Relaxed structures: NiAl(110) on TaN-ended Ta2N(11−21) (ε-Fe2N structure)

The metal film is strained to fit the substrate, and the learned potential PET-MAD placed it. DFT then relaxed the substrate's upper half and the film's two nearest planes, with the rest of the film rigid.

The substrate's slab alone (24 N and 48 Ta atoms), relaxed in r2SCAN+rVV10:
72
Lattice="7.2167 0 0 -2.8489 14.1494 0 0 0 27.2445" pbc="T T F"
N 6.233 2.823 5.509
N 2.696 5.732 5.5
N 4.808 9.898 5.509
N 1.272 12.807 5.5
N 2.428 1.993 6.25
N -0.888 6.657 6.272
Ta 1.23 6.898 6.319
N 1.003 9.068 6.25
N -2.313 13.731 6.272
Ta -0.195 13.973 6.319
Ta 4.594 2.221 6.433
Ta -0.627 4.531 6.443
Ta 3.169 9.295 6.433
Ta -2.051 11.605 6.443
Ta 0.334 1.699 6.528
Ta -1.09 8.774 6.528
Ta 2.252 4.109 6.603
Ta 4.216 6.408 6.634
Ta 0.828 11.184 6.603
Ta 2.791 13.482 6.634
N 4.171 0.513 7.636
N 2.747 7.588 7.636
Ta 4.566 4.19 8.512
Ta 3.141 11.264 8.512
Ta 2.63 1.798 8.577
Ta -0.744 6.535 8.568
Ta 1.205 8.873 8.577
Ta -2.169 13.609 8.568
N 2.437 3.913 8.749
N 1.012 10.988 8.749
Ta 5.608 1.317 8.951
Ta 0.323 3.675 8.95
Ta 2.253 6.033 8.95
Ta 4.183 8.392 8.951
Ta -1.102 10.75 8.95
Ta 0.828 13.107 8.95
N 2.186 0.202 9.929
N 6.064 4.921 9.909
N 0.762 7.277 9.929
N 4.639 11.996 9.909
Ta 0.672 1.397 10.906
Ta 2.636 3.751 10.883
Ta 4.545 6.093 10.89
Ta -0.752 8.472 10.906
Ta 1.211 10.826 10.883
Ta 3.121 13.168 10.89
N 5.786 1.165 11.14
N 4.362 8.239 11.14
Ta 5.628 3.311 11.245
Ta 4.204 10.386 11.245
Ta 3.678 0.937 11.301
Ta 0.317 5.658 11.281
Ta 2.253 8.011 11.301
Ta -1.107 12.733 11.281
N 2.136 2.181 12.268
N 0.711 9.256 12.268
Ta 6.002 1.037 13.228
Ta 0.628 3.438 13.153
Ta 2.575 5.771 13.171
Ta 4.577 8.111 13.228
Ta -0.796 10.513 13.153
Ta 1.151 12.846 13.171
Ta 1.605 0.533 13.449
Ta 3.693 3.016 13.411
Ta 5.526 5.312 13.439
Ta 0.181 7.608 13.449
Ta 2.268 10.091 13.411
Ta 4.101 12.387 13.439
N 5.766 3.152 13.602
N 0.449 5.518 13.586
N 4.342 10.226 13.602
N -0.975 12.593 13.586

The strained film alone (32 Al and 32 Ni atoms), relaxed in r2SCAN+rVV10:
64
Lattice="7.2167 0 0 -2.8489 14.1494 0 0 0 27.2445" pbc="T T F"
Al 3.446 0.924 15.943
Al 5.796 2.692 15.943
Al 0.93 4.461 15.943
Al 3.28 6.23 15.943
Al -1.587 7.998 15.943
Al 0.764 9.767 15.943
Al 3.114 11.536 15.943
Al -1.753 13.304 15.943
Ni 5.879 0.039 16.069
Ni 1.013 1.808 16.069
Ni 3.363 3.576 16.069
Ni 5.713 5.345 16.069
Ni 0.847 7.114 16.069
Ni 3.197 8.882 16.069
Ni -1.67 10.651 16.069
Ni 0.68 12.42 16.069
Al -0.162 0.923 17.934
Al 2.188 2.692 17.934
Al 4.538 4.461 17.934
Al -0.328 6.229 17.934
Al 2.022 7.998 17.934
Al 4.372 9.767 17.934
Al -0.495 11.535 17.934
Al 1.856 13.304 17.934
Ni 2.271 0.039 17.958
Ni 4.621 1.808 17.958
Ni -0.245 3.576 17.958
Ni 2.105 5.345 17.958
Ni 4.455 7.114 17.958
Ni -0.411 8.883 17.958
Ni 1.939 10.651 17.958
Ni 4.289 12.42 17.958
Ni 5.88 0.039 19.897
Al 3.447 0.923 19.897
Ni 1.013 1.807 19.897
Al 5.797 2.692 19.897
Ni 3.364 3.576 19.897
Al 0.93 4.46 19.897
Ni 5.714 5.345 19.897
Al 3.28 6.229 19.897
Ni 0.847 7.113 19.897
Al -1.586 7.998 19.897
Ni 3.197 8.882 19.897
Al 0.764 9.767 19.897
Ni -1.669 10.651 19.897
Al 3.114 11.535 19.897
Ni 0.681 12.419 19.897
Al -1.752 13.304 19.897
Ni 2.272 0.039 21.917
Al -0.162 0.923 21.917
Ni 4.622 1.808 21.917
Al 2.189 2.692 21.917
Ni -0.245 3.576 21.917
Al 4.539 4.46 21.917
Ni 2.105 5.345 21.917
Al -0.328 6.229 21.917
Ni 4.455 7.114 21.917
Al 2.022 7.998 21.917
Ni -0.411 8.882 21.917
Al 4.372 9.767 21.917
Ni 1.939 10.651 21.917
Al -0.494 11.535 21.917
Ni 4.289 12.419 21.917
Al 1.856 13.304 21.917
